Relaxed surfaces of V3O7 (I4/mmm)

Miller indices refer to the conventional cell with roughly a = 13.9 Å, c = 3.6 Å. A slab's termination, or an adsorbate's site, needn't be the most stable one. Unless it was free, the lattice is the bulk crystal's, which may come from another functional.

A (101) slab (63 O and 27 V atoms, net moment 9 μB), relaxed in r2SCAN with the first 35 atoms held:
90
Lattice="10.0207 0 0 0.3184 10.0156 0 0 0 24.9546" pbc="T T F"
V 6.175 5.982 10.501
O 9.702 3.688 10.741
O 3.995 9.58 10.741
O 7.786 5.736 10.753
O 5.981 7.6 10.753
V 9.702 5.851 11.126
V 6.156 9.511 11.126
O 5.662 1.419 11.437
O 3.62 3.507 11.433
O 1.598 5.615 11.437
O 9.702 7.464 11.414
O 7.769 9.46 11.414
V 5.857 3.024 11.759
V 3.208 5.758 11.759
V 9.702 9.399 11.759
O 9.384 1.317 12.103
O 7.467 3.167 12.081
O 5.445 5.275 12.084
O 3.403 7.363 12.081
O 1.615 9.337 12.103
V 9.384 2.931 12.391
V 3.227 9.286 12.391
O 3.085 1.182 12.764
O 1.28 3.045 12.764
O 9.384 5.093 12.776
O 5.389 9.217 12.776
V 2.89 2.8 13.017
O 5.127 3.14 13.489
O 3.302 5.024 13.489
O 9.384 9.09 13.489
V 5.539 5.365 13.961
O 9.065 3.072 14.201
O 7.149 5.119 14.214
O 5.344 6.983 14.214
O 3.358 8.963 14.201
O 6.183 9.978 6.427
O 10.152 4.878 7.102
O 0.291 8.044 7.549
O 6.279 2.367 7.603
O 8.274 0.145 7.683
V 6.582 0.562 7.703
O 2.43 6.201 7.686
V 0.709 6.318 7.788
O 4.297 4.188 8.027
V 4.128 6.294 8.334
V 0.314 9.794 8.262
O 2.309 9.837 8.339
O 10.042 2.025 8.365
V 6.43 3.919 8.403
O 4.253 7.966 8.491
O 8.085 3.961 8.572
O 6.087 5.797 8.576
V 9.989 3.601 8.809
V 3.887 9.833 8.97
O 5.966 9.965 9.101
O 3.672 1.778 9.17
O 1.889 3.734 9.17
O 10.2 5.873 9.334
V 3.498 3.422 9.422
O 10.102 9.632 9.862
O 5.844 3.675 10.022
O 4.001 5.686 10.072
V 5.489 8.881 14.615
V 9.035 5.296 14.688
O 5.035 0.823 14.908
O 2.978 2.896 14.887
O 0.932 5.025 14.873
O 7.075 8.861 14.928
O 9.062 6.912 14.991
V 5.229 2.401 15.239
V 2.532 5.189 15.2
O 8.765 0.794 15.605
O 4.861 4.739 15.645
O 2.768 6.745 15.612
O 0.993 8.783 15.635
V 9.33 8.817 15.564
O 6.83 2.617 15.673
V 8.79 2.451 15.768
O 8.727 4.476 16.151
O 4.666 8.629 16.206
V 2.853 8.719 16.282
V 2.18 2.256 16.45
O 2.436 0.591 16.502
O 0.483 2.545 16.507
O 4.443 2.478 16.992
O 2.552 4.358 16.972
O 8.829 8.606 17.043
V 4.303 4.218 17.254
O 2.599 8.26 17.758
O 4.891 4.79 18.598

A (211) slab (84 O and 36 V atoms, net moment 12 μB), relaxed in r2SCAN with the first 46 atoms held:
120
Lattice="10.0207 0 0 -0.9552 11.1815 0 0 0 26.6679" pbc="T T F"
O 8.104 3.171 11.099
O 3.939 5.502 11.055
V 6.175 6.062 11.215
V 0 3.178 11.489
O 7.786 6.025 11.566
O 3.403 8.124 11.601
O -0.637 10.353 11.638
O 6.299 1.4 11.675
O 1.916 3.499 11.711
V -0.318 6.346 11.788
V 3.527 3.462 12.061
O 5.764 4.022 12.221
O 1.598 6.353 12.178
O 0 1.733 12.262
V 3.208 6.664 12.342
O 3.358 10.694 12.276
V 5.52 10.879 12.622
O -0.318 4.409 12.824
O 3.721 2.035 12.864
O 5.445 6.486 12.897
O 7.132 11.016 12.879
V 0 0 13.188
O 1.933 0.165 13.497
O 3.62 4.695 13.48
O 5.344 9.146 13.512
O 9.384 6.773 13.553
V 3.546 0.303 13.755
V 5.857 4.517 14.034
O 5.707 0.488 14.1
O 9.065 9.449 14.115
O 7.467 4.829 14.198
O 3.302 7.159 14.155
V 5.539 7.72 14.315
V 9.384 4.835 14.589
O 9.702 0.829 14.738
O 7.149 7.683 14.666
O 2.766 9.782 14.701
O 5.662 3.057 14.775
O 1.28 5.156 14.811
V 9.065 8.004 14.888
V 2.89 5.12 15.161
O 5.127 5.68 15.321
O 0.961 8.01 15.278
O 3.677 1.17 15.376
O 9.384 3.39 15.361
V 2.572 8.322 15.442
O 3.785 8.318 6.443
O 6.502 4.37 6.788
O 5.176 1.25 7.36
O 0.666 3.396 7.425
O 8.734 1.553 7.53
O 0.645 6.089 7.773
V 7.109 1.118 7.856
V 4.279 7.96 7.893
O 2.505 1.613 8.13
O 4.313 3.608 8.065
O 6.01 8.268 8.053
V 0.526 1.787 8.261
V 6.926 4.209 8.299
O 3.957 6.251 8.343
O 8.539 4.598 8.42
V 4.112 1.874 8.525
V 0.381 4.768 8.556
O 6.08 10.79 8.557
O 0.09 8.652 8.685
O 0.552 0.004 8.794
O 6.648 2.499 9.045
O 3.731 9.075 9.114
O 2.187 4.555 9.251
V 3.797 4.806 9.28
V 6.245 9.234 9.583
O 0.269 2.477 9.735
O 6.033 4.976 9.684
O 4.373 0.481 9.781
O 7.835 9.361 9.849
V -0.254 9.759 9.754
O 4.301 3.042 10.38
O 1.566 9.952 10.381
O 0.012 5.083 10.453
O 5.957 7.522 10.485
V 3.191 10.151 10.523
O 5.36 10.017 10.94
V 6.479 2.86 10.97
O -0.318 7.762 11.07
V 5.886 1.17 15.707
O 7.492 1.411 15.912
O 9.069 6.075 15.885
O 3.092 3.694 15.988
O 4.79 8.178 16.01
V 9.402 1.62 16.265
O 1.23 1.942 16.707
O 3.018 6.279 16.674
O 8.796 8.514 16.721
O 4.775 10.798 16.652
V 2.876 2.008 16.838
O 5.204 2.253 17.149
V 5.224 6.494 17.085
O 6.863 6.537 17.161
O 8.554 11.103 17.24
O 2.334 8.693 17.364
O 3.026 0.38 17.825
V 8.637 6.673 17.826
V 5.005 9.482 17.819
O 8.721 2.409 17.983
O 4.956 4.922 17.982
O 0.496 6.546 18.007
V 8.551 9.635 18.013
V 2.101 6.98 18.078
O 4.803 7.645 18.295
O 6.62 9.694 18.324
V 4.891 3.284 18.441
V 1.926 10.094 18.542
O 3.269 2.858 18.64
O 8.354 5.044 18.735
O 0.208 9.758 18.858
V 7.933 3.437 19.022
O 8.35 7.795 19.006
O 3.886 9.967 18.998
O 6.244 3.058 19.578
O 2.569 6.876 19.589
